Relaxed structures from a DFT study of a Si dangling bond (backed by three Si) near the interface of SiO2 on Si0.75Ge0.25(001) strained to Si

They can include metastable forms and reference structures, such as a clean host or a free molecule. Learned potentials proposed many of the starting structures, and made any amorphous part.

A reaction's end (Ge20H6O69Si113), relaxed in r2SCAN:
208
Lattice="10.8886 0 0 0 10.8886 0 0.5327 0.1803 30.2467" pbc="T T T"
O 2.799 8.191 0.15
O 8.275 2.717 0.252
Si 7.27 7.35 0.434
Si 1.63 7.104 0.602
Si 1.233 1.301 0.718
Si 4.362 4.044 0.718
Si 9.009 9.026 0.679
Si 3.918 9.318 0.655
Si 7.231 1.556 0.799
Si 9.362 3.823 0.847
Si 2.785 5.417 1.859
Si 8.195 5.61 1.863
Si 5.593 8.187 1.911
Si 10.906 8.2 1.917
Si 2.786 0.054 1.962
Si 5.657 2.728 2.111
Si 8.276 10.814 2.076
Si 10.877 2.635 2.169
Si 4.191 6.795 3.244
Si 1.464 4.069 3.318
Si 9.624 6.793 3.314
Si 1.414 9.544 3.304
Si 4.172 1.379 3.354
Si 6.983 4.185 3.367
Si 6.815 9.544 3.389
Si 9.577 1.271 3.5
Si 2.831 8.177 4.625
Si 2.84 2.762 4.712
Ge 0.086 5.424 4.723
Ge 5.506 5.452 4.729
Si 8.265 8.185 4.681
Si 8.281 2.766 4.752
Ge 0.096 10.821 4.82
Ge 5.487 10.898 4.792
Ge 1.489 1.389 6.142
Si 4.165 4.085 6.144
Ge 1.496 6.837 6.099
Ge 6.921 6.843 6.128
Si 4.121 9.493 6.127
Ge 6.903 1.422 6.158
Si 9.636 4.06 6.157
Si 9.578 9.475 6.166
Si 10.988 2.728 7.541
Si 5.524 2.765 7.537
Si 8.28 5.432 7.503
Si 2.837 5.454 7.517
Si 5.517 8.192 7.512
Si 10.977 8.159 7.511
Si 2.821 10.872 7.52
Si 8.268 10.892 7.523
Si 4.165 1.382 8.857
Si 9.614 1.37 8.901
Si 1.492 4.071 8.875
Si 6.929 4.088 8.886
Si 4.179 6.83 8.893
Si 9.63 6.793 8.864
Si 1.454 9.514 8.873
Si 6.894 9.538 8.874
Si 8.277 8.167 10.202
Si 2.864 2.743 10.254
Si 8.281 2.749 10.278
Ge 5.553 5.443 10.276
Ge 10.985 5.407 10.255
Si 2.831 8.203 10.26
Ge 5.508 10.914 10.255
Ge 10.975 10.863 10.282
Si 9.579 9.474 11.633
Ge 1.518 1.373 11.664
Ge 6.878 1.417 11.691
Si 4.204 4.068 11.68
Si 9.642 4.065 11.689
Ge 1.498 6.794 11.66
Ge 6.962 6.835 11.681
Si 4.151 9.569 11.668
Si 11.028 2.723 13.035
Si 10.925 8.107 12.996
Si 5.547 8.242 12.984
Si 8.215 10.828 12.979
Si 5.526 2.784 13.15
Si 2.901 5.437 13.054
Si 8.323 5.435 13.081
Si 2.847 10.908 13.12
Si 9.603 1.292 14.243
Si 1.41 9.435 14.304
Si 1.548 4.061 14.393
Si 4.262 6.889 14.358
Si 6.87 9.532 14.42
Si 4.176 1.419 14.549
Si 6.97 4.136 14.49
Si 9.638 6.801 14.487
Si 10.893 10.756 15.582
Si 8.369 2.655 15.693
Si 2.802 8.163 15.687
Ge 11.086 5.414 15.806
Ge 5.768 5.745 15.83
Si 8.266 8.224 15.794
Si 3.026 2.981 15.926
Ge 5.572 10.92 15.901
O 1.071 0.877 16.316
Si 10.076 3.618 16.971
Si 7.296 1.164 17.144
Si 4.21 4.605 17.07
Si 1.817 6.575 17.103
Si 3.951 9.61 17.093
Si 9.414 9.759 17.086
Si 0.817 2.016 17.439
O 2.323 2.635 17.43
Ge 6.936 7.186 17.489
O 3.029 5.608 17.641
O 8.368 10.91 17.649
H 3.023 10.53 17.809
O 5.019 3.982 18.343
H 9.659 3.983 18.337
O 1.116 7.224 18.423
O 10 8.98 18.414
O 6.806 2.014 18.453
Si 5.342 8.567 18.607
O 0.352 1.253 18.79
Si 6.332 3.423 19.091
O 7.562 4.489 19.12
O 9.605 6.431 19.184
Si 10.647 7.686 19.154
Si 8.022 6.041 19.359
O 5.95 9.863 19.445
O 4.771 7.549 19.779
Si 10.957 1.27 20.372
O 5.882 3.155 20.608
O 11.077 8.149 20.648
O 9.363 1.215 20.726
O 0.709 2.63 20.945
Si 5.658 10.441 20.932
O 4.671 0.827 20.986
O 7.766 6.324 20.957
O 0.723 10.799 20.985
O 3.303 3.016 21.257
Si 4.596 7.707 21.384
Si 4.758 2.374 21.455
Si 10.947 9.45 21.596
O 7.056 10.934 21.553
O 1.655 4.982 21.747
Si 8.617 0.263 21.815
Si 1.832 3.357 21.84
O 3.079 7.297 21.772
O 4.95 9.245 21.78
O 9.358 9.712 21.812
O 5.574 6.738 22.224
Si 7.062 6.145 22.405
Si 2.39 6.116 22.632
O 7.008 4.597 22.902
O 5.263 2.534 22.99
O 0.769 9.18 23.015
O 8.781 0.928 23.272
O 1.608 2.79 23.334
O 3.564 5.372 23.467
O 7.801 7.006 23.571
O 1.381 6.737 23.724
Si 6.254 3.499 23.833
H 2.028 3.218 24.087
Si 0.704 8.114 24.218
O 10.078 7.79 24.606
Si 8.132 1.192 24.714
O 7.277 2.562 24.657
O 5.384 4.294 24.947
Si 8.62 7.238 24.945
Si 3.99 5.084 24.982
O 7.196 10.804 25.14
O 1.472 8.701 25.499
O 2.769 4.202 25.576
O 9.356 1.389 25.747
O 8.709 5.817 25.733
O 4.212 6.449 25.835
O 7.949 8.363 25.915
O 5.458 8.834 26.015
Si 6.917 9.584 26.168
H 2.925 10.638 26.226
O 0.778 2.668 26.365
Si 4.562 7.714 26.739
Si 2.174 9.482 26.725
Si 10.179 2.213 26.86
Si 2.034 3.547 26.864
O 9.377 3.595 27.16
Si 9.01 5.171 27.187
O 3.259 8.4 27.36
O 3.121 2.591 27.571
O 5.241 4.194 27.694
O 6.934 10.203 27.663
O 1.627 4.746 27.848
O 1.083 9.964 27.803
O 10.214 6.025 27.864
O 5.383 1.464 27.979
O 7.634 5.297 28.041
O 5.544 6.953 28
O 10.365 1.206 28.111
Si 4.547 2.809 28.284
Si 6.108 5.325 28.454
H 6.094 7.532 28.643
Si 6.143 0.237 28.748
Si 0.571 5.528 28.796
Si 10.998 10.772 28.828
O 9.866 9.763 29.376
O 1.388 6.733 29.488
O 5.081 10.168 29.512
O 7.191 0.941 29.731
O 10.846 4.479 29.841
O 4.385 3.097 29.86
H 2.268 2.415 29.951
O 5.811 5.259 30.02
O 0.934 0.336 30.129

A reaction's end (Ge20H6O69Si113), relaxed in HSE06:
208
Lattice="10.8886 0 0 0 10.8886 0 0.5327 0.1803 30.2467" pbc="T T T"
O 2.814 8.183 0.177
O 8.28 2.718 0.281
Si 7.29 7.34 0.46
Si 1.644 7.098 0.626
Si 1.245 1.291 0.732
Si 4.374 4.058 0.727
Si 9.025 9.024 0.704
Si 3.93 9.31 0.683
Si 7.238 1.554 0.816
Si 9.368 3.82 0.873
Si 2.801 5.421 1.882
Si 8.205 5.608 1.89
Si 5.611 8.179 1.929
Si 10.917 8.195 1.936
Si 2.787 0.04 1.982
Si 5.662 2.728 2.118
Si 8.283 10.811 2.091
Si 10.889 2.627 2.18
Si 1.475 4.064 3.326
Si 4.203 6.796 3.261
Si 9.633 6.792 3.331
Si 1.421 9.535 3.324
Si 4.174 1.379 3.359
Si 6.988 4.18 3.38
Si 6.825 9.542 3.401
Si 9.584 1.269 3.511
Si 2.841 8.174 4.638
Si 2.848 2.759 4.72
Ge 0.096 5.419 4.731
Ge 5.513 5.447 4.741
Si 8.273 8.184 4.689
Si 8.288 2.763 4.758
Ge 0.1 10.816 4.831
Ge 5.492 10.897 4.796
Ge 1.494 1.387 6.149
Ge 1.504 6.832 6.108
Ge 6.928 6.841 6.136
Si 4.127 9.492 6.134
Ge 6.908 1.42 6.163
Si 4.169 4.082 6.152
Si 9.642 4.057 6.162
Si 9.581 9.471 6.175
Si 10.991 2.726 7.545
Si 5.528 2.763 7.54
Si 2.843 5.45 7.523
Si 8.288 5.428 7.505
Si 5.521 8.191 7.516
Si 10.981 8.155 7.513
Si 2.827 10.869 7.524
Si 8.272 10.889 7.526
Si 4.169 1.381 8.856
Si 9.616 1.369 8.9
Si 1.495 4.068 8.875
Si 6.934 4.085 8.884
Si 4.182 6.83 8.893
Si 9.634 6.791 8.862
Si 1.458 9.511 8.871
Si 6.898 9.536 8.874
Si 2.867 2.741 10.249
Si 8.28 8.165 10.196
Si 8.283 2.746 10.274
Ge 5.557 5.44 10.27
Ge 10.989 5.407 10.252
Si 2.832 8.202 10.257
Ge 5.512 10.912 10.253
Ge 10.977 10.86 10.275
Si 9.581 9.471 11.625
Ge 1.521 1.37 11.656
Ge 6.88 1.416 11.691
Si 4.206 4.066 11.671
Si 9.641 4.064 11.681
Ge 1.5 6.794 11.659
Ge 6.963 6.834 11.674
Si 4.149 9.568 11.661
Si 11.028 2.722 13.019
Si 2.905 5.433 13.044
Si 10.924 8.111 12.991
Si 5.543 8.24 12.972
Si 8.219 10.821 12.97
Si 5.521 2.784 13.142
Si 8.323 5.433 13.07
Si 2.847 10.905 13.113
Si 9.608 1.29 14.227
Si 4.261 6.889 14.346
Si 1.411 9.438 14.299
Si 1.546 4.057 14.374
Si 6.865 9.527 14.405
Si 4.171 1.418 14.538
Si 6.967 4.136 14.474
Si 9.631 6.803 14.472
Si 10.888 10.755 15.571
Si 8.367 2.651 15.662
Si 2.802 8.16 15.675
Ge 11.085 5.414 15.775
Ge 5.766 5.745 15.816
Si 8.249 8.214 15.779
Si 3.013 2.978 15.91
Ge 5.569 10.917 15.883
O 1.05 0.86 16.338
Si 10.067 3.622 16.936
Si 4.202 4.602 17.049
Si 7.296 1.166 17.117
Si 1.812 6.57 17.084
Si 3.953 9.607 17.079
Si 9.399 9.752 17.056
Si 0.802 2.025 17.432
O 2.307 2.638 17.408
Ge 6.928 7.18 17.487
O 3.022 5.604 17.617
O 8.364 10.91 17.617
H 3.024 10.528 17.788
O 5.02 3.983 18.316
H 9.632 4.005 18.29
O 6.808 2.026 18.418
O 1.099 7.214 18.397
O 9.99 8.967 18.374
Si 5.333 8.567 18.604
O 0.332 1.304 18.801
Si 6.324 3.421 19.071
O 7.551 4.487 19.124
Si 10.638 7.687 19.13
O 9.596 6.435 19.184
Si 8.018 6.035 19.362
O 5.936 9.86 19.443
O 4.759 7.554 19.775
Si 10.942 1.291 20.38
O 5.856 3.138 20.579
O 11.076 8.171 20.612
O 9.353 1.228 20.741
Si 5.652 10.434 20.93
O 4.663 0.816 20.989
O 0.691 2.64 20.973
O 7.77 6.314 20.96
O 0.712 10.814 20.968
O 3.287 3.001 21.261
Si 4.745 2.365 21.443
Si 4.594 7.706 21.38
O 7.052 10.925 21.543
Si 10.943 9.461 21.57
Si 8.608 0.26 21.814
O 1.657 4.978 21.767
O 3.082 7.289 21.769
O 4.947 9.24 21.779
O 9.356 9.717 21.791
Si 1.826 3.355 21.857
O 5.58 6.742 22.214
Si 7.061 6.143 22.405
Si 2.387 6.122 22.639
O 6.991 4.597 22.901
O 5.26 2.533 22.971
O 0.764 9.187 22.987
O 8.766 0.904 23.279
O 1.612 2.788 23.349
O 3.557 5.388 23.483
O 7.797 6.992 23.58
O 1.375 6.755 23.716
Si 6.241 3.493 23.823
H 2.017 3.225 24.102
Si 0.695 8.134 24.198
O 7.267 2.559 24.64
O 10.069 7.812 24.583
Si 8.127 1.196 24.717
O 5.363 4.271 24.941
Si 8.624 7.248 24.944
Si 3.983 5.081 24.988
O 7.194 10.818 25.169
O 1.456 8.731 25.476
O 2.757 4.215 25.59
O 9.355 1.418 25.735
O 8.74 5.84 25.747
O 4.229 6.442 25.838
O 7.948 8.376 25.907
O 5.461 8.832 26.026
Si 6.916 9.589 26.181
H 2.916 10.648 26.225
O 0.783 2.668 26.389
Si 4.555 7.714 26.732
Si 2.16 9.491 26.711
Si 10.177 2.22 26.863
Si 2.036 3.552 26.88
O 9.383 3.606 27.165
Si 9.024 5.184 27.198
O 3.243 8.398 27.331
O 3.136 2.608 27.578
O 5.269 4.19 27.707
O 6.92 10.199 27.679
O 1.073 9.962 27.794
O 1.625 4.74 27.87
O 10.225 6.024 27.891
O 5.38 1.463 28.012
O 7.64 5.32 28.035
O 5.526 6.953 28.004
O 10.347 1.191 28.097
Si 4.557 2.818 28.299
Si 6.121 5.33 28.463
H 6.039 7.542 28.639
Si 6.145 0.237 28.772
Si 0.577 5.523 28.822
Si 10.997 10.772 28.825
O 9.883 9.762 29.402
O 1.404 6.717 29.518
O 5.094 10.169 29.547
O 7.198 0.943 29.746
O 4.383 3.125 29.868
O 10.849 4.482 29.869
H 2.317 2.41 29.992
O 5.822 5.269 30.025
O 0.948 0.357 30.106
